Relaxed point defects in Hg3As2Se6 (I-43m)

Each is one defect in a periodic cell, named by the atoms that it adds and removes. Nearby atoms may have rearranged, and its site needn't be the most stable one. Unless it was free, the lattice is the bulk crystal's, which may come from another functional.

One interstitial As atom (As13Hg18Se36, charge +2, atomic moments summing to 0.6 μB), loosely relaxed in r2SCAN+rVV10:
67
Lattice="0 0 -10.974 0 10.974 0 16.4609 5.487 -5.487" pbc="T T T"
Se 15.303 9.239 -15.322
Se 12.164 12.133 -14.648
Hg 11.267 5.315 -14.141
As 13.779 13.702 -13.784
As 8.212 8.27 -13.7
As 13.725 8.369 -13.725
As 8.304 13.723 -13.629
Se 15.383 6.797 -12.917
Se 6.624 4.278 -12.81
Se 9.773 7.078 -12.165
Se 12.15 14.66 -12.238
Se 7.372 9.828 -12.099
Se 3.607 12.159 -12.136
Se 14.63 12.172 -12.142
Hg 13.996 5.319 -11.293
Hg 2.709 5.529 -10.953
Hg 5.417 8.319 -10.985
Hg 5.415 2.705 -10.909
Hg 7.908 5.307 -10.778
As 10.497 8.748 -10.582
Se 9.74 3.617 -9.8
Se 12.154 7.141 -9.825
Se 1.175 7.396 -9.796
Se 14.6 9.844 -9.836
Se 7.28 12.12 -9.754
Se 3.646 9.865 -9.746
Se 15.233 15.376 -9.16
Se 4.316 4.36 -9.128
Se 6.633 6.798 -9.073
As 13.669 13.727 -8.312
As 8.156 2.73 -8.176
As 2.74 2.764 -8.217
Hg 0.047 5.549 -8.224
As 2.772 8.235 -8.189
As 13.705 8.304 -8.248
As 8.266 8.358 -8.247
Hg 10.811 5.313 -8.087
Hg 5.426 11.019 -8.113
Se 12.116 9.882 -7.412
Se 1.185 9.825 -7.298
Se 9.744 12.111 -7.298
Se 12.79 4.299 -6.665
Se 1.851 4.376 -6.653
Se 9.165 6.777 -6.66
Se 15.29 12.877 -6.736
Se 4.311 1.914 -6.584
Se 6.638 9.151 -6.605
Hg 0.045 2.806 -5.455
Hg 0.033 8.242 -5.465
Hg 10.965 8.387 -5.484
Hg 2.725 11.007 -5.458
Hg 13.748 11.057 -5.549
Hg 10.938 13.66 -5.509
Hg 8.146 10.987 -5.433
Se 12.923 6.83 -4.45
Se 9.113 4.346 -4.309
Se 1.874 6.715 -4.299
Se 4.326 9.181 -4.281
Se 6.701 12.854 -4.229
Se 1.171 1.23 -3.629
Se 9.814 9.842 -3.576
As 2.792 2.806 -2.77
Hg 0.042 5.521 -2.756
As 2.733 8.302 -2.684
Hg 5.449 11.021 -2.714
Se 4.32 6.701 -1.811
Se 1.185 3.686 -1.193

Se in place of one Hg atom (As12Hg17Se37, charge +2), relaxed in r2SCAN+rVV10:
66
Lattice="0 0 -10.974 0 10.974 0 16.4609 5.487 -5.487" pbc="T T T"
Se 15.278 9.088 -15.405
Se 12.118 12.185 -14.622
As 13.739 13.769 -13.808
As 8.219 2.746 -13.69
Hg 10.958 5.492 -13.707
As 13.728 8.226 -13.732
Hg 16.361 10.787 -13.703
Se 6.6 4.332 -12.801
Se 15.299 6.626 -12.799
Se 7.356 9.799 -12.183
Se 14.64 12.148 -12.239
Se 12.158 14.59 -12.179
Se 9.796 7.317 -12.128
Se 3.692 12.126 -12.149
Hg 5.562 2.687 -10.98
Se 3.057 5.495 -10.972
Hg 8.203 5.488 -10.973
Hg 13.61 5.488 -10.976
Hg 5.561 8.29 -10.957
Hg 16.376 13.751 -11.006
Hg 16.376 8.182 -10.939
Se 1.463 7.079 -9.886
Se 9.792 3.648 -9.824
Se 12.159 7.361 -9.772
Se 3.696 9.829 -9.792
Se 7.362 12.142 -9.77
Se 14.641 9.795 -9.713
Se 15.3 15.322 -9.156
Se 6.606 6.647 -9.141
Se 4.258 4.09 -8.998
Hg 10.946 5.486 -8.258
Hg 16.359 11.158 -8.25
As 2.552 2.597 -8.208
As 8.23 2.792 -8.19
As 2.962 8.212 -8.193
As 8.217 8.237 -8.245
Hg 5.559 10.992 -8.192
As 13.727 13.722 -8.22
As 13.738 8.179 -8.14
Se 1.178 9.657 -7.467
Se 12.116 9.761 -7.324
Se 9.801 12.153 -7.321
Se 4.227 1.809 -6.667
Se 12.803 4.339 -6.674
Se 9.104 6.639 -6.674
Se 1.779 4.261 -6.647
Se 6.641 9.12 -6.633
Se 15.278 12.857 -6.547
Hg 10.953 8.189 -5.469
Hg 2.675 10.975 -5.483
Hg 8.224 10.974 -5.482
Hg 13.605 10.975 -5.488
Hg 10.943 13.746 -5.501
Se 9.103 4.335 -4.299
Se 12.821 6.626 -4.312
Se 1.785 6.706 -4.328
Se 4.223 9.161 -4.291
Se 6.647 12.83 -4.33
Se 9.806 9.789 -3.655
Se 1.179 1.317 -3.496
As 2.961 2.771 -2.773
As 8.233 8.177 -2.786
As 2.534 8.379 -2.764
Hg 5.55 10.965 -2.777
Se 4.239 6.889 -1.964
Se 1.461 3.904 -1.085

Se in place of one Hg atom (As12Hg17Se37, charge +1, atomic moments summing to 0.7 μB), relaxed in r2SCAN+rVV10:
66
Lattice="0 0 -10.974 0 10.974 0 16.4609 5.487 -5.487" pbc="T T T"
Se 15.274 9.071 -15.387
Se 12.14 12.173 -14.658
As 13.748 13.763 -13.829
As 8.217 2.746 -13.674
Hg 10.947 5.503 -13.693
As 13.695 8.223 -13.736
Hg 16.409 10.743 -13.689
Se 6.574 4.332 -12.829
Se 15.256 6.625 -12.802
Se 14.647 12.13 -12.275
Se 7.379 9.886 -12.238
Se 3.667 12.148 -12.181
Se 12.149 14.565 -12.202
Se 9.769 7.332 -12.139
Hg 5.477 2.742 -10.971
Hg 8.127 5.521 -10.995
Hg 13.583 5.467 -10.98
Hg 5.542 8.441 -10.992
Hg 16.399 13.684 -10.989
Hg 16.327 8.163 -10.912
Se 3.337 5.658 -10.688
Se 9.756 3.693 -9.856
Se 1.593 7.035 -9.784
Se 12.152 7.364 -9.786
Se 3.665 9.902 -9.758
Se 7.328 12.179 -9.793
Se 14.64 9.847 -9.729
Se 6.599 6.751 -9.177
Se 15.258 15.269 -9.184
Se 4.309 4.086 -8.877
Hg 10.972 5.473 -8.268
As 8.263 8.258 -8.261
As 2.602 2.553 -8.159
As 8.219 2.811 -8.214
As 13.753 8.211 -8.182
Hg 5.566 11.012 -8.179
As 13.731 13.654 -8.222
As 2.959 8.292 -8.125
Se 1.124 9.683 -7.442
Se 9.808 12.175 -7.362
Se 12.129 9.772 -7.322
Se 12.81 4.305 -6.69
Se 9.111 6.63 -6.695
Se 4.228 1.749 -6.589
Se 1.781 4.202 -6.601
Se 6.694 9.144 -6.647
Se 15.327 12.833 -6.584
Hg 10.961 8.175 -5.501
Hg 2.585 10.942 -5.475
Hg 8.257 11.004 -5.489
Hg 13.673 10.984 -5.514
Hg 10.936 13.744 -5.507
Se 4.236 9.166 -4.356
Se 9.111 4.33 -4.289
Se 12.807 6.614 -4.319
Se 1.804 6.683 -4.328
Se 6.675 12.841 -4.338
Se 9.836 9.789 -3.681
Se 1.103 1.173 -3.563
As 2.783 2.762 -2.801
As 8.222 8.219 -2.804
As 2.58 8.381 -2.793
Hg 5.475 10.99 -2.817
Hg 0.045 5.506 -2.659
Se 4.252 6.933 -1.903
Se 1.277 3.682 -1.164

Hg in place of one Se atom (As12Hg19Se35, charge +2), relaxed in r2SCAN+rVV10:
66
Lattice="0 0 -10.974 0 10.974 0 16.4609 5.487 -5.487" pbc="T T T"
Se 15.286 9.143 -15.3
Se 12.15 12.154 -14.603
Hg 10.991 5.501 -13.749
As 13.691 8.256 -13.705
As 8.321 13.66 -13.745
As 13.752 13.748 -13.749
Hg 16.373 10.903 -13.64
Se 6.679 4.265 -12.862
Se 15.27 6.638 -12.829
Se 7.339 9.786 -12.151
Se 3.641 12.159 -12.154
Se 12.139 14.624 -12.177
Se 9.79 7.306 -12.138
Se 14.59 12.16 -12.12
Hg 5.749 2.427 -11.236
Hg 2.477 5.718 -11.212
Hg 8.311 5.383 -11.058
Hg 13.642 5.489 -10.968
Hg 16.358 8.18 -10.982
Hg 5.412 8.344 -11.039
Hg 16.404 13.729 -10.941
Se 9.832 3.618 -9.785
Se 12.153 7.361 -9.778
Se 14.627 9.806 -9.775
Se 3.641 9.823 -9.746
Se 7.353 12.118 -9.66
Se 1.179 7.325 -9.643
Se 6.52 6.505 -9.303
Se 15.289 15.337 -9.135
Hg 4.579 4.598 -8.97
As 13.729 13.71 -8.252
As 2.77 2.786 -8.22
Hg 10.998 5.497 -8.244
As 8.126 8.1 -8.214
As 13.762 8.196 -8.178
Hg 16.423 11.028 -8.235
As 8.264 2.808 -8.137
As 2.826 8.224 -8.121
Hg 5.459 10.955 -8.138
Se 1.173 9.781 -7.321
Se 12.161 9.792 -7.327
Se 9.827 12.143 -7.318
Se 12.829 4.324 -6.67
Se 4.305 1.875 -6.639
Se 1.851 4.308 -6.646
Se 9.124 6.617 -6.648
Se 6.628 9.068 -6.625
Se 15.303 12.837 -6.625
Hg 11 8.25 -5.481
Hg 8.262 10.936 -5.511
Hg 13.688 10.993 -5.483
Hg 11.031 13.721 -5.487
Hg 2.628 10.977 -5.449
Se 9.147 4.302 -4.341
Se 1.828 6.683 -4.319
Se 12.829 6.662 -4.333
Se 4.279 9.165 -4.332
Se 6.702 12.782 -4.338
Se 1.194 1.263 -3.613
Se 9.789 9.77 -3.641
As 2.827 2.829 -2.774
As 8.201 8.17 -2.77
Hg 5.517 10.952 -2.781
As 2.683 8.293 -2.744
Se 4.309 6.696 -1.868
Se 1.202 3.644 -1.178

Hg in place of one Se atom (As12Hg19Se35, charge +4), relaxed in r2SCAN+rVV10:
66
Lattice="0 0 -10.974 0 10.974 0 16.4609 5.487 -5.487" pbc="T T T"
Se 15.317 9.159 -15.315
Se 12.13 12.165 -14.6
As 13.77 13.732 -13.761
As 13.754 8.29 -13.693
Hg 16.398 10.934 -13.684
Hg 11.153 5.648 -13.563
Se 6.658 4.362 -12.906
Se 15.34 6.682 -12.815
Se 3.666 1.247 -12.152
Se 7.334 9.823 -12.179
Se 12.185 14.629 -12.164
Se 9.766 7.386 -12.098
Se 14.578 12.125 -12.137
Hg 5.827 2.431 -11.304
Hg 2.456 5.736 -11.219
Hg 8.378 5.372 -11.096
Hg 5.366 8.428 -11.09
Hg 13.747 5.487 -10.969
Hg 16.34 8.219 -10.922
Hg 16.403 13.663 -10.947
Se 9.829 3.579 -9.824
Se 12.183 7.351 -9.8
Se 3.601 9.84 -9.751
Se 14.596 9.839 -9.742
Se 7.382 12.129 -9.68
Se 1.185 7.358 -9.649
Se 6.511 6.5 -9.348
Se 15.348 15.309 -9.132
Hg 4.609 4.644 -8.906
Hg 11.142 5.395 -8.372
Hg 5.446 10.996 -8.258
As 8.254 2.833 -8.152
As 13.759 8.194 -8.167
Hg 16.413 11.017 -8.189
As 13.771 13.704 -8.245
As 2.834 2.843 -8.128
As 2.833 8.222 -8.114
As 8.03 7.883 -8.027
Se 1.158 9.752 -7.317
Se 12.123 9.757 -7.314
Se 9.798 12.162 -7.313
Se 12.877 4.339 -6.67
Se 4.29 1.778 -6.586
Se 1.847 4.345 -6.607
Se 9.23 6.439 -6.564
Se 6.557 9.062 -6.62
Se 15.304 12.827 -6.591
Hg 8.237 10.936 -5.532
Hg 13.664 10.979 -5.486
Hg 11.119 13.675 -5.549
Hg 11.068 8.27 -5.389
Hg 2.497 10.917 -5.38
Se 6.594 12.819 -4.468
Se 9.318 4.506 -4.426
Se 1.83 6.646 -4.294
Se 12.89 6.67 -4.306
Se 4.282 9.182 -4.347
Se 9.739 9.784 -3.663
Se 1.18 1.3 -3.565
As 8.207 2.897 -3.05
As 2.831 2.874 -2.783
As 8.171 8.177 -2.773
As 2.676 8.288 -2.757
Hg 5.456 10.95 -2.752
Se 4.31 6.715 -1.853
Se 1.217 3.644 -1.159

Hg in place of one Se atom (As12Hg19Se35, charge -2), loosely relaxed in r2SCAN+rVV10:
66
Lattice="0 0 -10.974 0 10.974 0 16.4609 5.487 -5.487" pbc="T T T"
Se 15.332 9.134 -15.3
Se 12.238 12.14 -14.606
Hg 11.049 5.484 -13.798
As 13.683 8.339 -13.72
As 13.834 13.724 -13.677
Se 6.937 4.437 -13.142
Se 15.234 6.756 -12.753
Se 9.901 7.345 -12.232
Se 7.403 9.81 -12.16
Se 12.141 14.643 -12.173
Se 14.578 12.115 -12.054
Hg 5.69 3.355 -11.101
Hg 8.26 5.538 -11.053
Hg 5.407 8.345 -11.067
Hg 13.664 5.51 -10.965
Hg 16.365 8.271 -10.778
Hg 3.26 6.014 -10.025
Se 9.785 3.654 -9.853
Se 7.281 12.178 -9.852
Se 3.512 9.806 -9.829
Se 12.164 7.373 -9.741
Se 0.607 7.735 -9.633
Se 14.655 9.893 -9.574
Hg 3.639 3.265 -9.525
Se 6.674 6.687 -9.261
Se 15.286 15.297 -9.175
As 8.267 8.27 -8.386
Hg 0.085 5.533 -8.293
As 2.529 8.189 -8.266
Hg 5.321 11.151 -8.335
As 8.203 13.702 -8.26
As 13.706 13.693 -8.342
Hg 10.956 5.463 -8.25
As 13.755 8.218 -8.111
As 2.132 2.227 -7.806
Se 9.833 12.085 -7.451
Se 12.136 9.782 -7.253
Se 1.151 9.932 -7.083
Se 6.622 9.161 -6.871
Se 12.824 4.29 -6.729
Se 9.094 6.685 -6.736
Se 15.29 12.845 -6.711
Se 1.719 4.298 -6.608
Se 4.197 1.81 -6.548
Hg 8.174 10.912 -5.644
Hg 11.106 13.532 -5.62
Hg 0.034 8.155 -5.473
Hg 10.936 8.163 -5.475
Hg 13.784 10.98 -5.509
Hg 2.742 10.884 -5.206
Se 9.356 4.262 -4.514
Se 12.879 6.703 -4.354
Se 6.782 12.838 -4.428
Se 1.91 6.651 -4.289
Se 4.467 9.083 -4.34
Se 9.766 9.828 -3.736
Se 1.142 1.228 -3.53
As 8.45 13.701 -2.901
As 8.234 8.215 -2.789
Hg 5.595 11.015 -2.82
As 2.833 2.797 -2.724
As 2.887 8.213 -2.705
Hg 0.242 5.468 -2.531
Se 4.375 6.603 -1.82
Se 3.815 12.139 -1.277
Se 1.469 3.752 -1.009

Hg in place of one Se atom (As12Hg19Se35, charge -4), loosely relaxed in r2SCAN+rVV10:
66
Lattice="0 0 -10.974 0 10.974 0 16.4609 5.487 -5.487" pbc="T T T"
Se 15.252 9.127 -15.359
Se 12.845 6.592 -15.224
Se 12.212 12.231 -14.627
Hg 16.419 11.015 -13.852
As 8.329 2.789 -13.686
As 13.711 8.259 -13.715
As 13.814 13.764 -13.664
Hg 10.948 5.52 -13.601
Se 6.655 4.232 -12.855
Se 15.34 6.68 -12.859
Se 7.304 9.758 -12.224
Se 3.644 1.236 -12.147
Se 14.621 12.152 -12.064
Se 12.153 14.634 -12.094
Se 9.681 7.255 -12.05
Hg 13.766 5.523 -11.017
Hg 5.468 8.082 -11.048
Hg 7.949 5.366 -10.87
Hg 2.748 5.869 -10.585
Hg 5.612 2.634 -10.388
Se 3.545 9.654 -9.934
Se 9.653 3.465 -9.847
Se 12.175 7.293 -9.814
Se 0.411 7.765 -9.756
Se 14.65 9.771 -9.741
Se 7.64 11.487 -9.635
Se 15.307 15.301 -9.166
Se 6.622 6.74 -9.066
Hg 4.811 4.888 -8.775
As 2.484 7.966 -8.545
Hg 10.798 5.382 -8.359
As 13.63 13.733 -8.402
As 3.021 3.001 -8.343
Hg 5.336 10.812 -8.277
As 13.775 8.133 -8.195
As 8.671 8.777 -8.216
As 8.129 13.382 -8.247
Se 12.095 9.648 -7.332
Se 1.226 9.875 -7.264
Se 9.866 12.035 -7.152
Se 1.779 4.411 -6.754
Se 12.786 4.351 -6.797
Se 9.143 6.74 -6.84
Se 15.172 12.778 -6.802
Se 4.429 1.863 -6.722
Se 6.765 9.08 -6.731
Hg 0.058 2.801 -5.551
Hg 13.582 10.946 -5.569
Hg 10.96 13.774 -5.55
Hg 0.076 8.268 -5.538
Hg 2.747 11.079 -5.529
Hg 10.913 8.026 -5.423
Hg 8.094 10.885 -5.369
Se 4.366 9.269 -4.373
Se 9.207 4.391 -4.315
Se 1.902 6.706 -4.349
Se 6.729 12.874 -4.289
Se 1.2 1.297 -3.675
Se 9.84 9.72 -3.637
As 8.21 8.136 -2.781
As 2.862 8.275 -2.757
As 2.855 2.843 -2.739
Hg 0.112 5.485 -2.744
Hg 5.461 11.077 -2.68
Se 4.45 6.646 -2.061
Se 1.363 3.808 -1.129

Hg in place of one Se atom (As12Hg19Se35, charge -1, atomic moments summing to 0.6 μB), loosely relaxed in r2SCAN+rVV10:
66
Lattice="0 0 -10.974 0 10.974 0 16.4609 5.487 -5.487" pbc="T T T"
Se 15.323 9.128 -15.304
Se 12.198 12.172 -14.614
Hg 11.014 5.525 -13.735
As 13.694 8.311 -13.706
As 13.81 13.752 -13.749
Se 6.858 4.412 -13.046
Se 15.242 6.74 -12.734
Se 9.853 7.357 -12.169
Se 7.396 9.849 -12.156
Se 14.649 12.125 -12.18
Se 12.17 14.623 -12.186
Hg 5.674 3.188 -11.011
Hg 8.211 5.531 -11.007
Hg 13.648 5.501 -10.951
Hg 5.474 8.368 -10.98
Hg 3.076 5.683 -10.759
Hg 16.306 8.318 -10.782
Se 9.806 3.688 -9.841
Se 1.134 7.417 -9.769
Se 3.625 9.869 -9.779
Se 7.344 12.182 -9.808
Se 12.165 7.376 -9.74
Se 14.558 9.937 -9.658
Hg 3.517 3.311 -9.484
Se 6.633 6.68 -9.197
Se 15.292 15.26 -9.184
Hg 0.101 5.463 -8.271
As 8.254 8.261 -8.341
As 13.716 13.68 -8.271
As 8.241 2.772 -8.232
Hg 10.972 5.485 -8.231
As 2.77 8.233 -8.196
Hg 5.429 11.183 -8.233
As 13.752 8.256 -8.132
As 2.133 2.17 -7.732
Se 9.853 12.131 -7.406
Se 1.199 9.794 -7.243
Se 12.122 9.792 -7.25
Se 6.665 9.179 -6.787
Se 12.851 4.327 -6.706
Se 9.105 6.679 -6.708
Se 1.749 4.269 -6.562
Se 15.292 12.854 -6.631
Se 4.229 1.816 -6.497
Hg 8.222 10.964 -5.579
Hg 11.064 13.643 -5.584
Hg 0.027 8.153 -5.478
Hg 10.939 8.18 -5.456
Hg 13.741 10.976 -5.477
Hg 2.695 10.881 -5.27
Se 9.299 4.309 -4.434
Se 4.436 9.127 -4.351
Se 6.77 12.851 -4.377
Se 1.917 6.671 -4.29
Se 12.859 6.686 -4.325
Se 9.798 9.831 -3.689
Se 1.096 1.191 -3.596
As 2.772 2.775 -2.815
As 8.232 8.237 -2.769
Hg 5.566 11.038 -2.777
As 8.412 13.723 -2.83
As 2.848 8.284 -2.734
Hg 0.106 5.544 -2.65
Se 4.45 6.728 -1.881
Se 3.733 12.181 -1.28
Se 1.292 3.718 -1.177

Hg in place of one As atom (As11Hg19Se36, charge -1), relaxed in r2SCAN+rVV10:
66
Lattice="0 0 -10.974 0 10.974 0 16.4609 5.487 -5.487" pbc="T T T"
Se 15.226 9.126 -15.337
Se 12.118 12.193 -14.627
Hg 16.388 10.962 -13.813
Hg 10.958 5.543 -13.734
As 13.67 8.238 -13.713
As 13.715 13.782 -13.745
As 8.418 13.716 -13.613
Se 6.744 4.273 -12.831
Se 15.228 6.614 -12.829
Se 7.305 9.771 -12.174
Se 14.556 12.174 -12.177
Se 12.084 14.633 -12.18
Se 9.803 7.334 -12.133
Hg 5.477 2.646 -11.019
Hg 2.62 5.437 -11.014
Hg 8.16 5.501 -10.97
Hg 13.621 5.473 -10.966
Hg 5.502 8.134 -10.999
Hg 16.384 8.142 -10.992
Hg 16.441 13.656 -10.983
Se 9.769 3.628 -9.818
Se 1.137 7.331 -9.838
Se 12.121 7.321 -9.762
Se 3.656 9.729 -9.821
Se 14.552 9.775 -9.78
Se 7.354 12.101 -9.84
Se 4.587 4.578 -9.502
Se 15.252 15.267 -9.174
Se 6.78 6.758 -9.087
Hg 5.475 10.941 -8.303
Hg 16.436 10.968 -8.298
As 13.674 13.665 -8.286
As 8.171 2.741 -8.233
Hg 10.941 5.429 -8.242
As 2.754 8.146 -8.234
As 13.714 8.205 -8.17
As 8.41 8.33 -8.233
Hg 3.368 3.387 -7.601
Se 1.141 9.728 -7.371
Se 12.08 9.767 -7.32
Se 9.771 12.135 -7.343
Se 12.817 4.288 -6.693
Se 9.175 6.651 -6.661
Se 6.744 9.115 -6.693
Se 15.247 12.772 -6.682
Se 1.454 4.572 -6.406
Se 4.589 12.471 -6.384
Hg 2.63 10.945 -5.54
Hg 8.169 10.976 -5.472
Hg 13.611 10.983 -5.504
Hg 10.943 13.718 -5.547
Hg 10.954 8.211 -5.435
Se 9.174 4.318 -4.318
Se 12.828 6.641 -4.335
Se 4.278 9.126 -4.322
Se 1.854 6.748 -4.227
Se 6.79 12.858 -4.211
Se 1.133 1.14 -3.652
Se 9.808 9.809 -3.637
As 2.752 2.74 -2.834
As 8.224 8.197 -2.775
Hg 5.508 10.946 -2.841
As 2.755 8.346 -2.631
Se 4.278 6.657 -1.851
Se 1.135 3.601 -1.253
Se 3.647 12.119 -1.254

As in place of one Hg atom (As13Hg17Se36, charge +3), loosely relaxed in r2SCAN+rVV10:
66
Lattice="0 0 -10.974 0 10.974 0 16.4609 5.487 -5.487" pbc="T T T"
Se 15.256 9.101 -15.389
Se 12.127 12.19 -14.606
As 13.739 13.787 -13.8
Hg 10.957 5.481 -13.736
As 13.72 8.207 -13.72
Hg 16.282 10.8 -13.678
Se 6.662 4.368 -12.844
Se 15.317 6.608 -12.818
Se 9.821 7.319 -12.151
Se 7.342 9.77 -12.197
Se 14.631 12.186 -12.196
Se 12.155 14.605 -12.18
Se 3.701 12.144 -12.135
Hg 5.66 2.653 -11.109
As 2.743 5.49 -10.964
Hg 8.261 5.486 -10.977
Hg 13.625 5.489 -10.98
Hg 16.386 8.171 -10.976
Hg 16.391 13.75 -10.957
Hg 5.659 8.317 -10.833
Se 9.822 3.649 -9.805
Se 1.363 7.132 -9.842
Se 12.161 7.352 -9.777
Se 3.704 9.802 -9.801
Se 7.352 12.172 -9.757
Se 14.643 9.76 -9.746
Se 4.147 4.388 -9.339
Se 6.671 6.607 -9.101
Se 15.317 15.342 -9.141
As 2.539 2.73 -8.286
Hg 16.292 11.142 -8.26
As 8.252 2.814 -8.175
Hg 10.947 5.505 -8.238
As 2.993 8.185 -8.198
As 8.238 8.244 -8.206
Hg 5.554 11.007 -8.169
As 13.725 13.741 -8.234
As 13.735 8.165 -8.145
Se 1.267 9.66 -7.382
Se 12.122 9.766 -7.346
Se 9.797 12.14 -7.331
Se 4.241 1.93 -6.779
Se 1.783 4.321 -6.682
Se 12.812 4.344 -6.672
Se 9.124 6.661 -6.63
Se 6.621 9.128 -6.622
Se 15.265 12.854 -6.56
Hg 10.981 8.221 -5.456
Hg 2.74 10.98 -5.482
Hg 8.235 10.975 -5.484
Hg 13.576 10.981 -5.493
Hg 10.969 13.728 -5.516
Se 9.113 4.315 -4.345
Se 1.795 6.635 -4.292
Se 12.83 6.626 -4.321
Se 6.625 12.82 -4.343
Se 4.235 9.038 -4.19
Se 1.265 1.307 -3.572
Se 9.801 9.807 -3.644
As 2.984 2.793 -2.755
As 8.251 8.16 -2.806
Hg 5.54 10.942 -2.809
As 8.238 13.709 -2.758
As 2.527 8.242 -2.689
Se 4.132 6.593 -1.629
Se 1.359 3.843 -1.101

As in place of one Hg atom (As13Hg17Se36, charge +2, atomic moments summing to 0.7 μB), relaxed in r2SCAN+rVV10:
66
Lattice="0 0 -10.974 0 10.974 0 16.4609 5.487 -5.487" pbc="T T T"
Se 15.261 9.085 -15.406
Se 12.12 12.189 -14.624
As 13.746 13.77 -13.814
Hg 10.962 5.492 -13.692
As 13.719 8.231 -13.726
Hg 16.381 10.797 -13.745
As 8.226 13.711 -13.688
Se 6.61 4.325 -12.801
Se 15.306 6.638 -12.802
Se 14.656 12.142 -12.257
Se 7.341 9.806 -12.201
Se 12.171 14.589 -12.177
Se 9.788 7.322 -12.128
Se 3.682 12.141 -12.133
Hg 5.581 2.67 -10.985
As 3.008 5.492 -10.967
Hg 8.205 5.489 -10.972
Hg 13.627 5.491 -10.982
Hg 16.385 8.203 -10.95
Hg 16.381 13.724 -10.993
Hg 5.582 8.304 -10.949
Se 1.432 7.065 -9.913
Se 9.789 3.644 -9.825
Se 12.17 7.363 -9.783
Se 3.685 9.813 -9.804
Se 7.352 12.131 -9.757
Se 14.661 9.799 -9.7
Se 15.302 15.312 -9.159
Se 4.26 4.197 -9.084
Se 6.618 6.653 -9.137
Hg 10.948 5.492 -8.273
As 2.588 2.644 -8.224
As 8.229 2.789 -8.188
As 2.939 8.184 -8.218
As 8.223 8.245 -8.24
Hg 5.524 10.984 -8.178
Hg 16.377 11.145 -8.206
As 13.717 13.72 -8.23
As 13.741 8.178 -8.14
Se 1.209 9.669 -7.422
Se 12.115 9.761 -7.332
Se 9.797 12.153 -7.314
Se 4.244 1.84 -6.677
Se 1.792 4.288 -6.661
Se 12.796 4.343 -6.684
Se 9.111 6.641 -6.677
Se 6.637 9.119 -6.631
Se 15.262 12.865 -6.55
Hg 10.956 8.191 -5.472
Hg 2.653 10.974 -5.484
Hg 8.212 10.976 -5.481
Hg 13.6 10.976 -5.495
Hg 10.94 13.755 -5.499
Se 9.105 4.334 -4.291
Se 12.814 6.627 -4.305
Se 1.795 6.676 -4.314
Se 4.233 9.125 -4.278
Se 6.644 12.832 -4.325
Se 9.803 9.791 -3.66
Se 1.212 1.303 -3.537
As 8.231 8.18 -2.794
Hg 5.508 10.969 -2.795
As 2.938 2.797 -2.745
As 2.561 8.33 -2.745
Se 4.225 6.776 -1.865
Se 1.433 3.919 -1.05
